Relaxed structures: Cmcm Hf3AlN(001) on Cc Ga2Se3(010)

7 cells of Hf3AlN(001) on 3 of Ga2Se3(010), with [010] along [10-1]; the film is strained by +1.1% and −4.3% in the plane and +1.1% along its normal. The learned potential PET-MAD placed the film on the substrate, for up to three pairs of terminations. DFT then relaxed up to 6 Å on each side of the interface, with the rest of the substrate held and the rest of the film rigid, and the same atoms of each slab alone.

The interface (21 Al, 48 Ga, 63 Hf, 21 N and 72 Se atoms), relaxed in r2SCAN+rVV10:
225
Lattice="-8.7997 6.3271 0 -11.1735 -6.3271 0 0 0 50.4" pbc="T T F"
Se -15.631 -0.99 7.51
Se -8.973 -0.99 7.51
Se -2.316 -0.99 7.51
Se -11.057 -4.035 7.663
Se -13.199 2.292 7.663
Se -6.541 2.292 7.663
Ga -13.683 0.073 8.118
Ga -7.025 0.074 8.118
Ga -0.367 0.073 8.118
Se -7.882 -4.092 9.495
Se -10.024 2.235 9.495
Se -3.367 2.235 9.495
Ga -12.229 -3.347 9.599
Ga -16.551 -0.249 9.579
Ga -9.893 -0.25 9.579
Ga -3.235 -0.25 9.579
Ga -14.371 2.98 9.599
Ga -7.713 2.98 9.599
Se -12.258 -0.918 9.784
Se -5.601 -0.918 9.784
Se -7.743 5.409 9.784
Ga -15.561 -3.163 11.521
Ga -8.903 -3.163 11.521
Ga -11.045 3.164 11.521
Se -11.131 -4.215 11.612
Se -15.486 -0.834 11.594
Se -8.828 -0.834 11.594
Se -2.171 -0.834 11.594
Se -13.273 2.112 11.612
Se -6.615 2.112 11.612
Se -7.808 -4.217 13.455
Ga -12.251 -3.162 13.52
Ga -5.594 -3.162 13.52
Se -18.781 -0.83 13.475
Se -12.123 -0.83 13.475
Se -5.466 -0.83 13.475
Se -9.95 2.11 13.455
Se -3.293 2.11 13.455
Ga -7.736 3.166 13.52
Se -15.621 -0.901 15.337
Se -8.963 -0.901 15.337
Se -2.306 -0.901 15.337
Ga -13.278 -0.193 15.413
Ga -6.62 -0.192 15.413
Ga -8.762 6.135 15.413
Ga -8.878 -3.356 15.484
Ga -11.02 2.971 15.484
Ga -4.362 2.971 15.484
Se -11.221 -4.064 15.56
Se -13.363 2.263 15.56
Se -6.705 2.263 15.56
Se -14.381 -3.994 17.422
Se -7.724 -3.994 17.422
Se -12.208 -1.053 17.442
Se -5.551 -1.053 17.442
Ga -16.651 0.002 17.377
Ga -9.994 0.002 17.377
Ga -3.336 0.002 17.377
Se -9.865 2.333 17.422
Se -7.692 5.274 17.442
Se -11.052 -3.994 19.308
Se -15.537 -1.053 19.288
Se -8.879 -1.053 19.288
Se -2.222 -1.053 19.288
Se -13.194 2.333 19.308
Se -6.537 2.333 19.308
Ga -13.322 0.002 19.352
Ga -6.665 0.002 19.352
Ga -0.007 0.002 19.352
Se -7.892 -4.064 21.17
Ga -12.207 -3.356 21.245
Se -10.034 2.263 21.17
Se -3.377 2.263 21.17
Ga -14.349 2.971 21.245
Ga -7.691 2.971 21.245
Ga -16.607 -0.193 21.317
Ga -9.949 -0.193 21.317
Ga -3.291 -0.192 21.317
Se -12.292 -0.901 21.392
Se -5.635 -0.901 21.392
Se -7.776 5.426 21.392
Ga -8.923 -3.162 23.21
Ga -11.065 3.165 23.21
Ga -4.407 3.166 23.21
Se -11.137 -4.217 23.274
Se -15.452 -0.83 23.254
Se -8.794 -0.83 23.254
Se -2.137 -0.83 23.254
Se -13.279 2.11 23.274
Se -6.621 2.11 23.274
Se -7.882 -4.197 25.117
Ga -12.262 -3.136 25.149
Se -18.553 -0.863 25.076
Se -3.279 2.129 25.104
Se -9.926 2.153 25.134
Ga -5.708 -3.181 25.231
Ga -7.724 3.143 25.16
Se -11.641 -0.895 25.402
Se -5.813 -0.804 25.479
Ga -0.38 -0.21 26.282
Se -15.453 -0.713 26.701
Ga -15.45 -3.119 27.039
Ga -9.041 -2.53 27.046
Se -11.351 -4.29 27.092
Se -2.426 -0.923 27.116
Ga -13.084 -0.217 27.144
Se -13.346 2.231 27.209
Se -6.576 2.502 27.234
Ga -10.966 2.917 27.268
Ga -6.549 0.048 27.573
Se -8.691 -0.061 28.758
Ga -1.543 0.796 28.986
Ga -15.852 -0.541 29.107
Se -14.535 -3.655 29.295
Ga -10.09 1.873 29.297
Se -12.327 -0.917 29.46
Se -17.977 0.704 29.492
Se -5.054 -0.262 29.562
Se -7.028 -3.044 29.666
Se -8.599 4.102 29.671
Hf -7.268 -0.793 31.105
Hf -11.155 -6.259 31.181
Hf -9.137 -3.527 31.209
Hf -14.486 -1.659 31.171
Hf -12.513 1.041 31.228
Hf -5.248 1.888 31.165
Hf -10.652 3.701 31.328
N -11.232 -4.061 31.574
N -16.613 -2.306 31.617
N -9.315 -1.382 31.616
N -7.324 1.365 31.613
N -12.729 3.166 31.586
N -2.036 -0.491 31.665
N -14.604 0.505 31.666
Hf -16.749 -0.121 31.908
Hf -13.326 -4.621 32.02
Hf -11.397 -1.913 31.973
Hf -4.105 -0.985 32.025
Hf -9.452 0.789 32.043
Hf -14.822 2.61 31.985
Hf -7.505 3.492 32.011
Hf -10.867 -4.348 33.833
Al -8.088 -4.312 33.775
Hf -16.189 -2.524 33.844
Al -13.435 -2.478 33.783
Hf -8.913 -1.652 33.844
Al -6.156 -1.59 33.785
Al -18.796 -0.668 33.773
Al -11.519 0.218 33.792
Hf -6.973 1.045 33.848
Al -4.217 1.153 33.791
Al -9.561 2.936 33.821
Hf -1.602 -0.738 33.869
Hf -14.28 0.158 33.852
Hf -12.337 2.884 33.867
Hf -13.373 -4.586 35.66
Hf -11.435 -1.879 35.673
Hf -4.133 -0.97 35.662
Hf -16.797 -0.072 35.67
Hf -9.503 0.827 35.671
Hf -14.871 2.636 35.67
Hf -7.557 3.547 35.674
N -11.255 -4.054 36.059
N -16.622 -2.246 36.059
N -9.32 -1.342 36.059
N -2.017 -0.439 36.059
N -14.687 0.465 36.059
N -7.384 1.369 36.059
N -12.752 3.177 36.059
Hf -11.074 -6.232 36.425
Hf -9.139 -3.521 36.425
Hf -14.506 -1.713 36.425
Hf -7.204 -0.809 36.425
Hf -12.571 0.999 36.425
Hf -5.268 1.903 36.425
Hf -10.636 3.71 36.425
Al -14.413 -3.83 38.275
Hf -11.625 -3.781 38.284
Al -7.11 -2.926 38.275
Hf -16.993 -1.974 38.284
Al -12.478 -1.118 38.275
Hf -9.69 -1.07 38.284
Al -5.175 -0.214 38.275
Hf -2.387 -0.166 38.284
Al -17.845 0.689 38.275
Hf -15.057 0.738 38.284
Al -10.543 1.593 38.275
Hf -7.754 1.642 38.284
Hf -13.122 3.449 38.284
Al -8.607 4.305 38.275
Hf -11.064 -6.239 40.137
Hf -9.129 -3.528 40.137
Hf -14.496 -1.72 40.137
Hf -7.193 -0.816 40.137
Hf -12.561 0.991 40.137
Hf -5.258 1.895 40.137
Hf -10.625 3.703 40.137
N -11.246 -4.06 40.472
N -16.614 -2.252 40.472
N -9.311 -1.348 40.472
N -2.008 -0.444 40.472
N -14.678 0.46 40.472
N -7.375 1.363 40.472
N -12.743 3.171 40.472
Hf -13.369 -4.586 40.889
Hf -11.433 -1.875 40.889
Hf -4.13 -0.971 40.889
Hf -16.801 -0.067 40.889
Hf -9.498 0.837 40.889
Hf -14.866 2.645 40.889
Hf -7.563 3.549 40.889
Hf -10.843 -4.354 42.606
Hf -16.211 -2.546 42.606
Hf -8.908 -1.642 42.606
Hf -1.605 -0.738 42.606
Hf -14.275 0.166 42.606
Hf -6.973 1.07 42.606
Hf -12.34 2.877 42.606
Al -7.999 -4.343 42.918
Al -13.366 -2.536 42.918
Al -6.063 -1.632 42.918
Al -18.734 -0.728 42.918
Al -11.431 0.176 42.918
Al -4.128 1.08 42.918
Al -9.495 2.888 42.918

The strained slab of Cmcm Hf3AlN(001) alone (21 Al, 63 Hf and 21 N atoms), relaxed in r2SCAN+rVV10:
105
Lattice="-8.7997 6.3271 0 -11.1735 -6.3271 0 0 0 25.6" pbc="T T F"
Hf -9.087 -3.564 6.965
Hf -14.454 -1.756 6.965
Hf -7.151 -0.852 6.965
Hf -19.822 0.052 6.965
Hf -12.519 0.956 6.965
Hf -5.216 1.86 6.965
Hf -10.584 3.667 6.965
N -11.176 -4.114 7.181
N -16.543 -2.307 7.181
N -9.24 -1.403 7.181
N -1.937 -0.499 7.181
N -14.608 0.405 7.181
N -7.305 1.309 7.181
N -12.672 3.117 7.181
Hf -13.317 -4.625 7.654
Hf -11.382 -1.913 7.654
Hf -4.079 -1.009 7.654
Hf -16.749 -0.105 7.654
Hf -9.446 0.799 7.654
Hf -14.814 2.607 7.654
Hf -7.511 3.51 7.654
Hf -10.863 -4.341 9.521
Al -8.062 -4.303 9.491
Hf -16.23 -2.533 9.521
Al -13.429 -2.495 9.491
Hf -8.927 -1.629 9.521
Al -6.127 -1.591 9.491
Al -18.797 -0.687 9.491
Hf -1.625 -0.726 9.521
Hf -14.295 0.178 9.521
Al -11.494 0.217 9.491
Hf -6.992 1.082 9.521
Al -4.191 1.121 9.491
Hf -12.36 2.89 9.521
Al -9.559 2.928 9.491
Hf -13.369 -4.589 11.372
Hf -11.434 -1.877 11.372
Hf -4.131 -0.973 11.372
Hf -16.801 -0.069 11.372
Hf -9.498 0.835 11.372
Hf -14.866 2.642 11.372
Hf -7.563 3.546 11.372
N -11.252 -4.054 11.742
N -16.619 -2.246 11.742
N -9.317 -1.342 11.742
N -2.014 -0.438 11.742
N -14.684 0.466 11.742
N -7.381 1.37 11.742
N -12.749 3.177 11.742
Hf -11.071 -6.232 12.108
Hf -9.136 -3.52 12.108
Hf -14.504 -1.712 12.108
Hf -7.201 -0.808 12.108
Hf -12.568 0.999 12.108
Hf -5.265 1.903 12.108
Hf -10.633 3.711 12.108
Al -14.41 -3.829 13.958
Hf -11.622 -3.781 13.968
Al -7.107 -2.925 13.958
Hf -16.99 -1.973 13.968
Al -12.475 -1.118 13.958
Hf -9.687 -1.069 13.968
Al -5.172 -0.214 13.958
Hf -2.384 -0.166 13.968
Al -17.843 0.69 13.958
Hf -15.054 0.738 13.968
Al -10.54 1.594 13.958
Hf -7.752 1.642 13.968
Hf -13.119 3.45 13.968
Al -8.604 4.305 13.958
Hf -11.061 -6.239 15.821
Hf -9.126 -3.527 15.821
Hf -14.493 -1.72 15.821
Hf -7.19 -0.816 15.821
Hf -12.558 0.992 15.821
Hf -5.255 1.896 15.821
Hf -10.623 3.704 15.821
N -11.243 -4.059 16.156
N -16.611 -2.252 16.156
N -9.308 -1.348 16.156
N -2.005 -0.444 16.156
N -14.675 0.46 16.156
N -7.373 1.364 16.156
N -12.74 3.172 16.156
Hf -13.366 -4.586 16.573
Hf -11.431 -1.874 16.573
Hf -4.128 -0.97 16.573
Hf -16.798 -0.066 16.573
Hf -9.495 0.838 16.573
Hf -14.863 2.645 16.573
Hf -7.56 3.549 16.573
Hf -10.84 -4.353 18.289
Hf -16.208 -2.546 18.289
Hf -8.905 -1.642 18.289
Hf -1.602 -0.738 18.289
Hf -14.273 0.166 18.289
Hf -6.97 1.07 18.289
Hf -12.337 2.878 18.289
Al -7.996 -4.343 18.601
Al -13.363 -2.535 18.601
Al -6.06 -1.631 18.601
Al -18.731 -0.728 18.601
Al -11.428 0.176 18.601
Al -4.125 1.08 18.601
Al -9.492 2.888 18.601

The interface (21 Al, 48 Ga, 63 Hf, 21 N and 72 Se atoms), relaxed in r2SCAN+rVV10:
225
Lattice="-8.7997 6.3271 0 -11.1735 -6.3271 0 0 0 50.4" pbc="T T F"
Se -15.631 -0.99 7.639
Se -8.973 -0.99 7.639
Se -2.316 -0.99 7.639
Se -11.057 -4.035 7.791
Se -13.199 2.292 7.791
Se -6.541 2.292 7.791
Ga -13.683 0.073 8.246
Ga -7.025 0.074 8.246
Ga -0.367 0.073 8.246
Se -7.882 -4.092 9.624
Se -10.024 2.235 9.624
Se -3.367 2.235 9.624
Ga -12.229 -3.347 9.727
Ga -16.551 -0.249 9.707
Ga -9.893 -0.25 9.707
Ga -3.235 -0.25 9.707
Ga -14.371 2.98 9.727
Ga -7.713 2.98 9.727
Se -12.258 -0.918 9.912
Se -5.601 -0.918 9.912
Se -7.743 5.409 9.912
Se -11.131 -4.215 11.741
Ga -15.561 -3.163 11.65
Ga -8.903 -3.163 11.65
Se -15.486 -0.834 11.723
Se -8.828 -0.834 11.723
Se -2.171 -0.834 11.723
Se -13.273 2.112 11.741
Se -6.615 2.112 11.741
Ga -11.045 3.164 11.65
Se -7.808 -4.217 13.584
Ga -12.251 -3.162 13.648
Ga -5.594 -3.162 13.648
Se -18.781 -0.83 13.604
Se -12.123 -0.83 13.604
Se -5.466 -0.83 13.604
Se -9.95 2.11 13.584
Se -3.293 2.11 13.584
Ga -7.736 3.166 13.648
Se -15.621 -0.901 15.466
Se -8.963 -0.901 15.466
Se -2.306 -0.901 15.466
Ga -13.278 -0.193 15.541
Ga -6.62 -0.192 15.541
Ga -8.762 6.135 15.541
Ga -8.878 -3.356 15.613
Ga -11.02 2.971 15.613
Ga -4.362 2.971 15.613
Se -11.221 -4.064 15.688
Se -13.363 2.263 15.688
Se -6.705 2.263 15.688
Ga -16.651 0.002 17.506
Ga -9.994 0.002 17.506
Ga -3.336 0.002 17.506
Se -14.381 -3.994 17.55
Se -7.724 -3.994 17.55
Se -12.208 -1.053 17.57
Se -5.551 -1.053 17.57
Se -9.865 2.333 17.55
Se -7.692 5.274 17.57
Se -11.052 -3.994 19.437
Se -15.537 -1.053 19.417
Se -8.879 -1.053 19.417
Se -2.222 -1.053 19.417
Se -13.194 2.333 19.437
Se -6.537 2.333 19.437
Ga -13.322 0.002 19.481
Ga -6.665 0.002 19.481
Ga -0.007 0.002 19.481
Se -7.892 -4.064 21.299
Se -10.034 2.263 21.299
Se -3.377 2.263 21.299
Ga -12.207 -3.356 21.374
Ga -16.607 -0.193 21.446
Ga -9.949 -0.193 21.446
Ga -3.291 -0.192 21.446
Ga -14.349 2.971 21.374
Ga -7.691 2.971 21.374
Se -12.292 -0.901 21.521
Se -5.635 -0.901 21.521
Se -7.776 5.426 21.521
Ga -8.923 -3.162 23.339
Ga -11.065 3.165 23.339
Ga -4.407 3.166 23.339
Se -11.137 -4.217 23.403
Se -15.452 -0.83 23.383
Se -8.794 -0.83 23.383
Se -2.137 -0.83 23.383
Se -13.279 2.11 23.403
Se -6.621 2.11 23.403
Se -18.674 -0.824 25.217
Se -12.22 -0.768 25.213
Se -3.254 2.064 25.192
Se -7.796 -4.223 25.26
Ga -12.253 -3.092 25.272
Ga -5.597 -3.106 25.288
Se -5.484 -0.783 25.26
Se -10.001 2.174 25.32
Ga -7.777 3.183 25.283
Ga -8.788 6.221 27.017
Se -9.053 -0.902 27.084
Se -2.341 -0.696 27.109
Ga -4.438 2.923 27.107
Ga -6.704 -0.283 27.209
Ga -13.313 -0.137 27.188
Se -11.266 -3.984 27.315
Ga -8.87 -3.319 27.279
Se -6.764 2.229 27.285
Se -13.397 2.343 27.335
Ga -11.057 3.212 27.307
Se -15.608 -1.023 27.38
Se -18.941 -0.505 29.233
Se -11.844 -0.149 29.191
Se -3.798 1.81 29.223
Se -9.677 2.814 29.244
Se -7.786 -4.166 29.269
Se -5.893 -1.247 29.265
Ga -9.52 -0.929 29.519
Ga -2.349 -0.145 29.562
Ga -16.838 -1.618 29.679
Al -12.272 -4.854 31.242
Al -6.771 2.904 31.238
Hf -9.397 -5.141 31.253
Al -10.595 -2.57 31.269
Hf -7.663 -2.279 31.255
Al -3.386 -1.717 31.26
Al -15.63 -0.261 31.349
Hf -5.54 0.372 31.291
Al -8.387 0.58 31.264
Hf -11.093 2.012 31.325
Al -13.929 2.172 31.3
Hf -9.258 4.879 31.268
Hf -15.048 -3.138 31.444
Hf -12.936 -0.522 31.485
Hf -17.814 -1.201 33.162
Hf -10.491 -0.288 33.213
Hf -3.19 0.638 33.172
Hf -12.492 -2.963 33.267
Hf -5.193 -2.081 33.262
Hf -15.863 1.607 33.291
Hf -8.627 2.468 33.262
N -7.297 -2.566 33.55
N -5.336 0.125 33.541
N -17.999 1.012 33.512
N -8.787 4.634 33.519
N -14.592 -3.497 33.601
N -10.718 1.911 33.573
N -12.635 -0.791 33.653
Hf -11.305 -5.862 33.817
Hf -9.383 -3.136 33.853
Hf -7.451 -0.404 33.85
Hf -5.512 2.284 33.903
Hf -10.911 4.099 33.853
Hf -14.767 -1.308 33.966
Hf -12.795 1.377 33.971
Hf -14.213 -3.776 35.814
Al -11.4 -3.763 35.784
Hf -6.921 -2.841 35.81
Al -16.81 -1.919 35.796
Hf -12.252 -1.075 35.832
Al -9.46 -1.016 35.785
Hf -4.976 -0.144 35.797
Al -2.164 -0.117 35.766
Hf -17.662 0.752 35.785
Al -14.858 0.811 35.829
Hf -10.334 1.664 35.814
Al -7.538 1.695 35.797
Al -12.91 3.513 35.806
Hf -8.424 4.38 35.785
Hf -11.335 -5.834 37.675
Hf -9.4 -3.123 37.675
Hf -14.767 -1.315 37.675
Hf -7.465 -0.411 37.675
Hf -12.832 1.397 37.675
Hf -5.529 2.3 37.675
Hf -10.897 4.108 37.675
N -14.588 -3.493 38.041
N -7.285 -2.589 38.041
N -12.652 -0.781 38.041
N -5.35 0.123 38.041
N -18.02 1.027 38.041
N -10.717 1.931 38.041
N -8.782 4.642 38.041
Hf -12.471 -2.966 38.388
Hf -5.168 -2.062 38.388
Hf -17.838 -1.158 38.388
Hf -10.535 -0.254 38.388
Hf -3.232 0.649 38.388
Hf -15.903 1.553 38.388
Hf -8.6 2.457 38.388
Al -12.413 -5.059 40.28
Hf -9.6 -5.029 40.253
Hf -14.968 -3.222 40.253
Al -10.478 -2.347 40.28
Hf -7.665 -2.318 40.253
Al -3.175 -1.443 40.28
Al -15.845 -0.539 40.28
Hf -13.032 -0.51 40.253
Al -8.543 0.365 40.28
Hf -5.73 0.394 40.253
Al -13.91 2.172 40.28
Hf -11.097 2.202 40.253
Al -6.607 3.076 40.28
Hf -9.162 4.913 40.253
Hf -12.497 -2.948 42.141
Hf -5.195 -2.045 42.141
Hf -17.865 -1.141 42.141
Hf -10.562 -0.237 42.141
Hf -3.259 0.667 42.141
Hf -15.93 1.571 42.141
Hf -8.627 2.475 42.141
N -14.646 -3.454 42.592
N -7.343 -2.55 42.592
N -12.711 -0.743 42.592
N -5.408 0.161 42.592
N -18.078 1.065 42.592
N -10.776 1.969 42.592
N -8.84 4.681 42.592
Hf -11.354 -5.823 42.781
Hf -9.419 -3.111 42.781
Hf -14.786 -1.304 42.781
Hf -7.483 -0.4 42.781
Hf -12.851 1.408 42.781
Hf -5.548 2.312 42.781
Hf -10.916 4.12 42.781

The strained slab of Cmcm Hf3AlN(001) alone (21 Al, 63 Hf and 21 N atoms), relaxed in r2SCAN+rVV10:
105
Lattice="-8.7997 6.3271 0 -11.1735 -6.3271 0 0 0 25.6" pbc="T T F"
Al -12.452 -5.031 7.013
Al -10.517 -2.319 7.013
Al -3.213 -1.414 7.013
Al -15.884 -0.51 7.013
Al -8.58 0.394 7.013
Al -13.949 2.2 7.013
Al -6.646 3.103 7.013
Hf -9.621 -5.011 7.296
Hf -14.989 -3.203 7.296
Hf -7.686 -2.3 7.295
Hf -13.053 -0.492 7.295
Hf -5.75 0.412 7.295
Hf -11.118 2.22 7.295
Hf -9.182 4.931 7.295
Hf -12.481 -2.958 9.019
Hf -5.178 -2.054 9.019
Hf -17.848 -1.15 9.019
Hf -10.545 -0.246 9.019
Hf -3.243 0.658 9.019
Hf -15.913 1.561 9.019
Hf -8.61 2.465 9.019
N -14.618 -3.47 9.424
N -7.316 -2.566 9.424
N -12.683 -0.759 9.424
N -5.38 0.145 9.424
N -18.051 1.049 9.424
N -10.748 1.953 9.424
N -8.812 4.665 9.424
Hf -11.359 -5.814 9.774
Hf -9.424 -3.103 9.774
Hf -14.792 -1.295 9.774
Hf -7.489 -0.391 9.774
Hf -12.856 1.417 9.774
Hf -5.554 2.321 9.774
Hf -10.921 4.128 9.774
Hf -14.239 -3.747 11.632
Al -11.454 -3.699 11.633
Hf -6.936 -2.844 11.632
Al -16.821 -1.891 11.633
Hf -12.303 -1.036 11.632
Al -9.518 -0.987 11.633
Hf -5 -0.132 11.632
Al -2.215 -0.083 11.633
Hf -17.671 0.772 11.632
Al -14.886 0.821 11.633
Hf -10.368 1.676 11.632
Al -7.583 1.724 11.633
Al -12.95 3.532 11.633
Hf -8.432 4.387 11.632
Hf -11.36 -5.817 13.501
Hf -9.425 -3.105 13.501
Hf -14.792 -1.297 13.501
Hf -7.49 -0.393 13.501
Hf -12.857 1.414 13.501
Hf -5.554 2.318 13.501
Hf -10.922 4.126 13.501
N -14.613 -3.475 13.866
N -7.31 -2.571 13.866
N -12.678 -0.763 13.866
N -5.375 0.14 13.866
N -18.045 1.044 13.866
N -10.742 1.948 13.866
N -8.807 4.66 13.866
Hf -12.496 -2.948 14.214
Hf -5.193 -2.044 14.214
Hf -17.863 -1.14 14.214
Hf -10.56 -0.237 14.214
Hf -3.257 0.667 14.214
Hf -15.928 1.571 14.214
Hf -8.625 2.475 14.214
Al -12.438 -5.041 16.106
Hf -9.625 -5.012 16.078
Hf -14.993 -3.204 16.078
Al -10.503 -2.329 16.106
Hf -7.69 -2.3 16.078
Al -3.2 -1.425 16.106
Al -15.871 -0.521 16.106
Hf -13.057 -0.492 16.078
Al -8.568 0.382 16.106
Hf -5.755 0.412 16.078
Al -13.935 2.19 16.106
Hf -11.122 2.219 16.078
Al -6.632 3.094 16.106
Hf -9.187 4.931 16.078
Hf -12.523 -2.931 17.967
Hf -5.22 -2.027 17.967
Hf -17.89 -1.123 17.967
Hf -10.587 -0.219 17.967
Hf -3.284 0.685 17.967
Hf -15.955 1.589 17.967
Hf -8.652 2.493 17.967
N -9.304 -5.244 18.418
N -14.671 -3.436 18.418
N -7.368 -2.533 18.418
N -12.736 -0.725 18.418
N -5.433 0.179 18.418
N -10.801 1.987 18.418
N -8.865 4.699 18.418
Hf -11.379 -5.805 18.607
Hf -9.444 -3.093 18.607
Hf -14.811 -1.286 18.607
Hf -7.509 -0.382 18.607
Hf -12.876 1.426 18.607
Hf -5.573 2.33 18.607
Hf -10.941 4.138 18.607
